Relaxed structures from a DFT study of cyclo[CH(O)CHCHCHCH] adsorbed on Mo(110)

They can include metastable forms and reference structures, such as a clean host or a free molecule. Learned potentials proposed many of the starting structures, and made any amorphous part.

A slab (C5H5Mo64O), relaxed in rev-vdW-DF2 with the first 32 atoms held:
75
Lattice="10.9074 0 0 -3.6358 10.2836 0 0 0 22.5" pbc="T T F"
Mo 0 0 6
Mo 2.727 0 6
Mo 5.454 0 6
Mo 8.181 0 6
Mo -0.909 2.571 6
Mo 1.818 2.571 6
Mo 4.545 2.571 6
Mo 7.272 2.571 6
Mo -1.818 5.142 6
Mo 0.909 5.142 6
Mo 3.636 5.142 6
Mo 6.363 5.142 6
Mo -2.727 7.713 6
Mo 0 7.713 6
Mo 2.727 7.713 6
Mo 5.454 7.713 6
Mo 0.909 1.285 8.226
Mo 3.636 1.285 8.226
Mo 6.363 1.285 8.226
Mo 9.089 1.285 8.226
Mo 0 3.856 8.226
Mo 2.727 3.856 8.226
Mo 5.454 3.856 8.226
Mo 8.181 3.856 8.226
Mo -0.909 6.427 8.226
Mo 1.818 6.427 8.226
Mo 4.545 6.427 8.226
Mo 7.272 6.427 8.226
Mo -1.818 8.998 8.226
Mo 0.909 8.998 8.226
Mo 3.636 8.998 8.226
Mo 6.363 8.998 8.226
Mo 9.986 2.545 10.427
Mo 3.639 5.173 10.436
Mo 2.726 0.003 10.457
Mo 5.445 0.001 10.471
Mo 1.808 2.57 10.457
Mo 4.531 2.584 10.47
Mo 7.266 2.57 10.455
Mo -1.813 5.137 10.461
Mo 6.371 5.143 10.452
Mo 0.922 5.157 10.491
Mo -2.716 7.706 10.457
Mo 0.015 7.698 10.493
Mo 2.733 7.723 10.457
Mo 5.463 7.715 10.47
Mo -3.628 10.271 10.462
Mo 4.54 10.277 10.467
Mo 0.934 1.28 12.629
Mo 3.67 1.293 12.604
Mo 6.381 1.286 12.616
Mo 9.05 1.272 12.567
Mo -0.07 3.781 12.597
Mo 5.486 3.858 12.586
Mo 8.151 3.864 12.609
Mo 4.558 6.431 12.574
Mo 7.324 6.421 12.604
Mo -1.809 9.009 12.6
Mo 0.92 9.047 12.587
Mo 3.643 8.99 12.596
Mo 6.377 9.005 12.601
Mo 2.755 3.9 12.713
Mo 1.855 6.397 12.725
Mo -0.933 6.482 12.683
O 0.43 6.472 14.288
C 1.019 2.969 14.551
C 2.398 3.486 14.79
C 0.041 4.051 14.774
C 2.283 4.957 14.765
H 0.79 1.939 14.903
C 0.823 5.315 15.093
H 3.06 5.528 15.284
H 3.088 2.955 15.45
H -0.858 3.84 15.36
H 0.706 5.633 16.147

A slab (C5H5Mo64O), relaxed in rev-vdW-DF2 with the first 32 atoms held:
75
Lattice="10.9074 0 0 -3.6358 10.2836 0 0 0 22.5" pbc="T T F"
Mo 0 0 6
Mo 2.727 0 6
Mo 5.454 0 6
Mo 8.181 0 6
Mo -0.909 2.571 6
Mo 1.818 2.571 6
Mo 4.545 2.571 6
Mo 7.272 2.571 6
Mo -1.818 5.142 6
Mo 0.909 5.142 6
Mo 3.636 5.142 6
Mo 6.363 5.142 6
Mo -2.727 7.713 6
Mo 0 7.713 6
Mo 2.727 7.713 6
Mo 5.454 7.713 6
Mo 0.909 1.285 8.226
Mo 3.636 1.285 8.226
Mo 6.363 1.285 8.226
Mo 9.089 1.285 8.226
Mo 0 3.856 8.226
Mo 2.727 3.856 8.226
Mo 5.454 3.856 8.226
Mo 8.181 3.856 8.226
Mo -0.909 6.427 8.226
Mo 1.818 6.427 8.226
Mo 4.545 6.427 8.226
Mo 7.272 6.427 8.226
Mo -1.818 8.998 8.226
Mo 0.909 8.998 8.226
Mo 3.636 8.998 8.226
Mo 6.363 8.998 8.226
Mo 3.631 5.119 10.448
Mo -0.001 7.718 10.439
Mo 2.705 7.714 10.43
Mo 0.008 0.006 10.453
Mo 2.739 0.004 10.467
Mo 1.816 2.566 10.467
Mo 4.558 2.561 10.459
Mo 7.266 2.572 10.455
Mo 9.987 2.578 10.466
Mo 0.908 5.142 10.46
Mo 6.357 5.137 10.484
Mo 9.083 5.15 10.464
Mo 5.45 7.696 10.462
Mo 8.175 7.721 10.466
Mo 1.837 10.273 10.473
Mo 4.563 10.267 10.486
Mo 0.92 1.287 12.591
Mo 3.637 1.308 12.617
Mo 9.091 1.332 12.578
Mo 6.347 1.35 12.59
Mo 2.721 3.829 12.575
Mo 8.247 3.837 12.604
Mo 0.021 3.85 12.614
Mo -0.923 6.439 12.599
Mo 1.776 6.434 12.57
Mo 4.449 6.44 12.571
Mo -1.759 9.016 12.573
Mo 0.943 8.994 12.598
Mo 5.513 3.856 12.662
Mo 7.356 6.478 12.699
Mo 3.648 8.929 12.711
Mo 6.388 9.02 12.777
O 5.767 5.662 14.015
C 4.356 7.651 14.664
C 4.852 9.052 14.744
C 6.777 7.721 14.763
C 5.6 6.78 14.977
C 6.293 9.082 14.96
H 4.23 9.859 15.145
H 7.744 7.447 15.201
H 3.465 7.409 15.252
H 6.806 9.862 15.519
H 5.538 6.322 15.982

A slab (C5H5Mo64O), relaxed in rev-vdW-DF2 with the first 32 atoms held:
75
Lattice="10.9074 0 0 -3.6358 10.2836 0 0 0 22.5" pbc="T T F"
Mo 0 0 6
Mo 2.727 0 6
Mo 5.454 0 6
Mo 8.181 0 6
Mo -0.909 2.571 6
Mo 1.818 2.571 6
Mo 4.545 2.571 6
Mo 7.272 2.571 6
Mo -1.818 5.142 6
Mo 0.909 5.142 6
Mo 3.636 5.142 6
Mo 6.363 5.142 6
Mo -2.727 7.713 6
Mo 0 7.713 6
Mo 2.727 7.713 6
Mo 5.454 7.713 6
Mo 0.909 1.285 8.226
Mo 3.636 1.285 8.226
Mo 6.363 1.285 8.226
Mo 9.089 1.285 8.226
Mo 0 3.856 8.226
Mo 2.727 3.856 8.226
Mo 5.454 3.856 8.226
Mo 8.181 3.856 8.226
Mo -0.909 6.427 8.226
Mo 1.818 6.427 8.226
Mo 4.545 6.427 8.226
Mo 7.272 6.427 8.226
Mo -1.818 8.998 8.226
Mo 0.909 8.998 8.226
Mo 3.636 8.998 8.226
Mo 6.363 8.998 8.226
Mo 8.19 0.001 10.45
Mo 0.901 5.146 10.445
Mo 3.617 5.141 10.45
Mo 2.731 7.71 10.442
Mo 0.009 0.003 10.467
Mo 2.729 0.02 10.453
Mo 5.455 0.001 10.463
Mo -0.908 2.574 10.457
Mo 1.816 2.574 10.462
Mo 4.544 2.57 10.463
Mo 7.282 2.562 10.466
Mo 6.355 5.136 10.454
Mo 9.066 5.153 10.495
Mo -2.709 7.722 10.484
Mo -0.009 7.712 10.479
Mo 5.474 7.702 10.476
Mo 5.43 3.801 12.546
Mo 0.932 1.264 12.61
Mo 3.623 1.291 12.601
Mo 6.373 1.285 12.609
Mo 9.103 1.283 12.608
Mo 8.232 3.804 12.622
Mo 0.006 3.881 12.585
Mo 2.717 3.864 12.597
Mo 1.817 6.449 12.605
Mo 4.467 6.462 12.616
Mo 0.966 9.028 12.57
Mo 3.643 9.016 12.592
Mo 6.347 9.001 12.62
Mo -1.821 9.06 12.65
Mo -0.821 6.465 12.667
Mo 7.138 6.278 12.778
O -1.464 7.728 14.271
C 6.963 7.725 14.559
C 6.019 6.596 14.684
C 6.789 5.408 14.934
C 8.166 5.747 14.888
H 4.947 6.708 14.938
H 6.594 8.731 14.87
C 8.333 7.255 15.067
H 6.376 4.43 15.192
H 8.957 5.057 15.191
H -2.348 7.558 16.111

A slab (C5H5Mo64O), relaxed in rev-vdW-DF2 with the first 32 atoms held:
75
Lattice="10.9074 0 0 -3.6358 10.2836 0 0 0 22.5" pbc="T T F"
Mo 0 0 6
Mo 2.727 0 6
Mo 5.454 0 6
Mo 8.181 0 6
Mo -0.909 2.571 6
Mo 1.818 2.571 6
Mo 4.545 2.571 6
Mo 7.272 2.571 6
Mo -1.818 5.142 6
Mo 0.909 5.142 6
Mo 3.636 5.142 6
Mo 6.363 5.142 6
Mo -2.727 7.713 6
Mo 0 7.713 6
Mo 2.727 7.713 6
Mo 5.454 7.713 6
Mo 0.909 1.285 8.226
Mo 3.636 1.285 8.226
Mo 6.363 1.285 8.226
Mo 9.089 1.285 8.226
Mo 0 3.856 8.226
Mo 2.727 3.856 8.226
Mo 5.454 3.856 8.226
Mo 8.181 3.856 8.226
Mo -0.909 6.427 8.226
Mo 1.818 6.427 8.226
Mo 4.545 6.427 8.226
Mo 7.272 6.427 8.226
Mo -1.818 8.998 8.226
Mo 0.909 8.998 8.226
Mo 3.636 8.998 8.226
Mo 6.363 8.998 8.226
Mo 5.466 0.026 10.427
Mo 8.178 7.682 10.436
Mo 2.737 0.002 10.458
Mo 8.186 0.001 10.455
Mo -0.9 2.57 10.472
Mo 1.819 2.568 10.457
Mo 4.538 2.583 10.462
Mo 7.277 2.578 10.467
Mo 3.625 5.149 10.457
Mo 6.354 5.139 10.47
Mo 9.084 5.132 10.457
Mo 0.894 5.157 10.493
Mo -0.013 7.697 10.492
Mo 2.722 7.718 10.461
Mo 5.445 7.711 10.452
Mo -3.622 10.271 10.469
Mo 0.877 1.277 12.606
Mo 3.612 1.291 12.629
Mo 6.405 1.301 12.567
Mo 9.073 1.285 12.616
Mo -0.011 3.808 12.587
Mo 2.718 3.846 12.6
Mo 5.44 3.85 12.6
Mo 8.175 3.865 12.597
Mo 4.493 6.433 12.604
Mo 7.259 6.423 12.574
Mo 3.666 8.991 12.609
Mo 6.332 8.996 12.585
Mo 0.982 9.077 12.595
Mo 1.843 6.372 12.683
Mo -0.945 6.46 12.727
Mo -1.847 8.955 12.711
O 0.478 6.386 14.288
C -0.092 9.894 14.556
C -1.369 7.913 14.767
C 0.879 8.806 14.773
C -1.474 9.383 14.789
H 3.779 0.636 14.914
C 0.089 7.546 15.093
H -2.148 7.347 15.288
H 1.781 9.01 15.356
H -2.166 9.919 15.442
H 0.204 7.227 16.147

A slab (C5H5Mo64O), relaxed in rev-vdW-DF2 with the first 32 atoms held:
75
Lattice="10.9074 0 0 -3.6358 10.2836 0 0 0 22.5" pbc="T T F"
Mo 0 0 6
Mo 2.727 0 6
Mo 5.454 0 6
Mo 8.181 0 6
Mo -0.909 2.571 6
Mo 1.818 2.571 6
Mo 4.545 2.571 6
Mo 7.272 2.571 6
Mo -1.818 5.142 6
Mo 0.909 5.142 6
Mo 3.636 5.142 6
Mo 6.363 5.142 6
Mo -2.727 7.713 6
Mo 0 7.713 6
Mo 2.727 7.713 6
Mo 5.454 7.713 6
Mo 0.909 1.285 8.226
Mo 3.636 1.285 8.226
Mo 6.363 1.285 8.226
Mo 9.089 1.285 8.226
Mo 0 3.856 8.226
Mo 2.727 3.856 8.226
Mo 5.454 3.856 8.226
Mo 8.181 3.856 8.226
Mo -0.909 6.427 8.226
Mo 1.818 6.427 8.226
Mo 4.545 6.427 8.226
Mo 7.272 6.427 8.226
Mo -1.818 8.998 8.226
Mo 0.909 8.998 8.226
Mo 3.636 8.998 8.226
Mo 6.363 8.998 8.226
Mo 4.573 2.584 10.435
Mo -0.021 7.692 10.426
Mo 0.003 0 10.457
Mo 5.464 0.018 10.491
Mo 8.161 0.009 10.493
Mo -0.905 2.562 10.472
Mo 1.834 2.562 10.469
Mo 7.279 2.579 10.458
Mo 0.909 5.136 10.455
Mo 9.084 5.134 10.467
Mo 3.634 5.15 10.452
Mo 6.362 5.151 10.47
Mo 2.721 7.716 10.461
Mo 5.443 7.721 10.457
Mo 8.166 7.715 10.462
Mo -0.907 10.274 10.458
Mo 0.908 1.318 12.607
Mo 9.133 1.312 12.587
Mo -0.004 3.872 12.616
Mo 2.719 3.886 12.585
Mo 5.454 3.869 12.574
Mo 8.169 3.859 12.597
Mo -0.91 6.381 12.567
Mo 1.834 6.401 12.61
Mo 7.272 6.442 12.601
Mo 4.521 6.474 12.604
Mo 0.858 8.9 12.594
Mo -1.833 9.017 12.628
Mo 6.369 9.01 12.6
Mo 3.666 1.328 12.708
Mo 6.319 1.308 12.729
Mo 3.695 8.993 12.683
O 3.223 10.272 14.29
C -0.273 9.628 14.556
C 3.378 0.818 14.784
C 4.799 1.214 14.765
C 1.08 9.08 14.773
H -1.159 9.06 14.914
C 1.999 10.249 15.093
H 5.068 2.137 15.287
H 2.641 1.29 15.438
H 1.193 8.162 15.354
H 2.337 10.248 16.147
